Relaxed structures: Fm-3m GeTe(110) on P21/m HfS3(001)

3 cells of GeTe(110) on 4 of HfS3(001), with [1-1-2] along [010]; the film is strained by −1.0% and −1.4% in the plane and +0.8% along its normal. The learned potential PET-MAD placed the film on the substrate, for up to three pairs of terminations. DFT then relaxed up to 6 Å on each side of the interface, with the rest of the substrate held and the rest of the film rigid, and the same atoms of each slab alone.

The interface (33 Ge, 24 Hf, 72 S and 33 Te atoms), relaxed in r2SCAN+rVV10:
162
Lattice="7.1818 0 0 0 10.1914 0 0 0 61.44" pbc="T T F"
S 0.899 4.937 6.645
S 4.49 4.937 6.645
S 0.899 10.032 6.645
S 4.49 10.032 6.645
S 0.893 1.917 6.655
S 4.484 1.917 6.655
S 0.893 7.012 6.655
S 4.484 7.012 6.655
Hf 2.691 0.877 8.204
Hf 6.282 0.877 8.204
Hf 2.691 5.973 8.204
Hf 6.282 5.973 8.204
S 2.692 3.425 9.104
S 6.283 3.425 9.104
S 2.692 8.521 9.104
S 6.283 8.521 9.104
S 0.897 0.874 10.052
S 4.488 0.874 10.052
S 0.897 5.97 10.052
S 4.488 5.97 10.052
Hf 0.898 3.423 10.949
Hf 4.489 3.423 10.949
Hf 0.898 8.519 10.949
Hf 4.489 8.519 10.949
S 2.693 2.38 12.495
S 6.284 2.38 12.495
S 2.693 4.452 12.51
S 6.284 4.452 12.51
S 2.693 7.475 12.495
S 6.284 7.475 12.495
S 2.693 9.548 12.51
S 6.284 9.548 12.51
S 0.898 1.025 15.552
S 4.489 1.025 15.552
S 0.898 3.098 15.568
S 4.489 3.098 15.568
S 0.898 6.12 15.552
S 4.489 6.12 15.552
S 0.898 8.193 15.568
S 4.489 8.193 15.568
Hf 2.693 2.054 17.113
Hf 6.284 2.054 17.113
Hf 2.693 7.149 17.113
Hf 6.284 7.149 17.113
S 2.693 4.603 18.015
S 6.284 4.603 18.015
S 2.693 9.698 18.015
S 6.284 9.698 18.015
S 0.898 2.053 18.966
S 4.489 2.053 18.966
S 0.898 7.149 18.966
S 4.489 7.149 18.966
Hf 0.898 4.602 19.868
Hf 4.489 4.602 19.868
Hf 0.898 9.698 19.868
Hf 4.489 9.698 19.868
S 2.693 0.535 21.429
S 6.284 0.535 21.429
S 2.693 3.558 21.413
S 6.284 3.558 21.413
S 2.693 5.631 21.429
S 6.284 5.631 21.429
S 2.693 8.654 21.413
S 6.284 8.654 21.413
S 0.898 2.203 24.471
S 4.489 2.203 24.471
S 0.898 4.276 24.486
S 4.489 4.276 24.486
S 0.898 7.299 24.471
S 4.489 7.299 24.471
S 0.898 9.372 24.486
S 4.489 9.372 24.486
Hf 2.693 3.232 26.032
Hf 6.284 3.232 26.032
Hf 2.693 8.328 26.032
Hf 6.284 8.328 26.032
S 2.688 0.688 26.94
S 6.281 0.683 26.939
S 2.697 5.788 26.931
S 6.284 5.773 26.932
S 0.894 3.229 27.889
S 4.491 3.233 27.89
S 0.901 8.328 27.888
S 4.485 8.329 27.888
Hf 0.891 0.68 28.799
Hf 4.483 0.688 28.794
Hf 0.903 5.778 28.783
Hf 4.491 5.784 28.79
S 6.288 1.746 30.337
S 2.688 4.693 30.27
S 6.307 6.864 30.272
S 2.685 9.802 30.329
S 2.689 1.691 30.387
S 6.275 4.788 30.409
S 2.701 6.769 30.419
S 6.261 9.856 30.37
Te 0.597 0.261 33.649
Te 2.983 3.652 33.682
Te 5.342 7.04 33.663
Ge 0.368 5.493 33.834
Ge 5.16 2.074 33.854
Ge 2.773 8.877 33.86
Ge 1.692 2.023 35.538
Ge 4.074 5.426 35.55
Ge 6.475 8.824 35.52
Te 4.162 0.24 35.728
Te 6.561 3.644 35.694
Te 1.756 7.031 35.716
Te 0.576 0.243 37.916
Te 2.972 3.64 37.926
Te 5.367 7.039 37.919
Ge 5.195 2.077 38.002
Ge 0.408 5.478 37.998
Ge 2.801 8.873 37.998
Te 4.173 0.246 39.973
Ge 1.779 1.945 39.973
Te 6.567 3.643 39.973
Ge 4.173 5.342 39.973
Te 1.779 7.04 39.973
Ge 6.567 8.739 39.973
Te 0.582 0.246 42.091
Ge 5.37 1.945 42.091
Te 2.976 3.643 42.091
Ge 0.582 5.342 42.091
Te 5.37 7.04 42.091
Ge 2.976 8.739 42.091
Te 4.173 0.246 44.209
Ge 1.779 1.945 44.209
Te 6.567 3.643 44.209
Ge 4.173 5.342 44.209
Te 1.779 7.04 44.209
Ge 6.567 8.739 44.209
Te 0.582 0.246 46.327
Ge 5.37 1.945 46.327
Te 2.976 3.643 46.327
Ge 0.582 5.342 46.327
Te 5.37 7.04 46.327
Ge 2.976 8.739 46.327
Te 4.173 0.246 48.445
Ge 1.779 1.945 48.445
Te 6.567 3.643 48.445
Ge 4.173 5.342 48.445
Te 1.779 7.04 48.445
Ge 6.567 8.739 48.445
Ge 5.236 2.041 50.406
Ge 0.448 5.439 50.406
Ge 2.842 8.836 50.406
Te 0.619 0.219 50.496
Te 3.013 3.616 50.496
Te 5.407 7.013 50.496
Te 4.227 0.208 52.675
Te 6.621 3.605 52.675
Te 1.834 7.002 52.675
Ge 1.74 1.975 52.927
Ge 4.134 5.372 52.927
Ge 6.528 8.769 52.927
Ge 5.252 2.034 54.531
Ge 0.464 5.431 54.531
Ge 2.858 8.828 54.531
Te 0.649 0.2 54.833
Te 3.043 3.597 54.833
Te 5.437 6.995 54.833

The strained slab of Fm-3m GeTe(110) alone (33 Ge and 33 Te atoms), relaxed in r2SCAN+rVV10:
66
Lattice="7.1818 0 0 0 10.1914 0 0 0 34.56" pbc="T T F"
Te 0.596 0.229 6.678
Te 2.99 3.624 6.677
Te 5.385 7.021 6.678
Ge 5.182 2.065 6.965
Ge 0.394 5.461 6.966
Ge 2.787 8.859 6.966
Ge 1.697 2.007 8.563
Ge 4.09 5.402 8.563
Ge 6.485 8.801 8.563
Te 4.17 0.23 8.816
Te 6.564 3.627 8.817
Te 1.776 7.024 8.817
Te 0.557 0.246 10.986
Te 2.95 3.644 10.987
Te 5.345 7.041 10.986
Ge 5.173 2.083 11.088
Ge 0.385 5.48 11.088
Ge 2.78 8.877 11.088
Te 4.132 0.265 13.049
Ge 1.738 1.964 13.049
Te 6.526 3.662 13.049
Ge 4.132 5.361 13.049
Te 1.738 7.06 13.049
Ge 6.526 8.758 13.049
Te 0.541 0.265 15.167
Ge 5.329 1.964 15.167
Te 2.935 3.662 15.167
Ge 0.541 5.361 15.167
Te 5.329 7.06 15.167
Ge 2.935 8.758 15.167
Te 4.132 0.265 17.285
Ge 1.738 1.964 17.285
Te 6.526 3.662 17.285
Ge 4.132 5.361 17.285
Te 1.738 7.06 17.285
Ge 6.526 8.758 17.285
Te 0.541 0.265 19.403
Ge 5.329 1.964 19.403
Te 2.935 3.662 19.403
Ge 0.541 5.361 19.403
Te 5.329 7.06 19.403
Ge 2.935 8.758 19.403
Te 4.132 0.265 21.521
Ge 1.738 1.964 21.521
Te 6.526 3.662 21.521
Ge 4.132 5.361 21.521
Te 1.738 7.06 21.521
Ge 6.526 8.758 21.521
Ge 5.195 2.061 23.481
Ge 0.407 5.458 23.481
Ge 2.801 8.855 23.481
Te 0.577 0.238 23.572
Te 2.971 3.635 23.572
Te 5.365 7.032 23.572
Te 4.186 0.227 25.751
Te 6.58 3.624 25.751
Te 1.792 7.022 25.751
Ge 1.699 1.994 26.002
Ge 4.093 5.391 26.002
Ge 6.487 8.788 26.002
Ge 5.211 2.053 27.607
Ge 0.423 5.45 27.607
Ge 2.817 8.848 27.607
Te 0.608 0.22 27.909
Te 3.001 3.617 27.909
Te 5.395 7.014 27.909
